Relaxed surfaces of Pb3I4Br2 (R-3m)

Miller indices refer to the conventional cell with roughly a = 4.6 Å, c = 66.2 Å. A slab's termination, or an adsorbate's site, needn't be the most stable one. Unless it was free, the lattice is the bulk crystal's, which may come from another functional.

A (0001) slab (2 Br, 4 I and 3 Pb atoms), relaxed in r2SCAN+rVV10:
9
Lattice="4.5259 0 0 -2.263 3.9196 0 0 0 31.4929" pbc="T T F"
I 0 0 7.25
Pb 2.263 1.307 9.161
Br 0 2.613 10.745
I 0 0 13.847
Pb 0 2.613 15.746
I 2.263 1.307 17.646
Br 0 2.613 20.748
Pb 0 0 22.332
I 2.263 1.307 24.243

A (0001) slab (4 Br, 8 I and 6 Pb atoms), relaxed in r2SCAN+rVV10 with the first 10 atoms held:
18
Lattice="4.5259 0 0 -2.263 3.9196 0 0 0 51.8295" pbc="T T F"
Pb 0 2.613 15.746
I 2.263 1.307 17.668
Br 0 2.613 20.742
Pb 0 0 22.349
I 2.263 1.307 24.283
I 0 2.613 27.547
Pb 0 0 29.48
Br 2.263 1.307 31.088
I 0 2.613 34.162
Pb 2.263 1.307 36.083
I 0 0 7.25
Pb 2.263 1.307 9.161
Br 0 2.613 10.745
I 0 0 13.847
I 0 0 37.982
Br 2.263 1.307 41.084
Pb 0 2.613 42.669
I 0 0 44.58
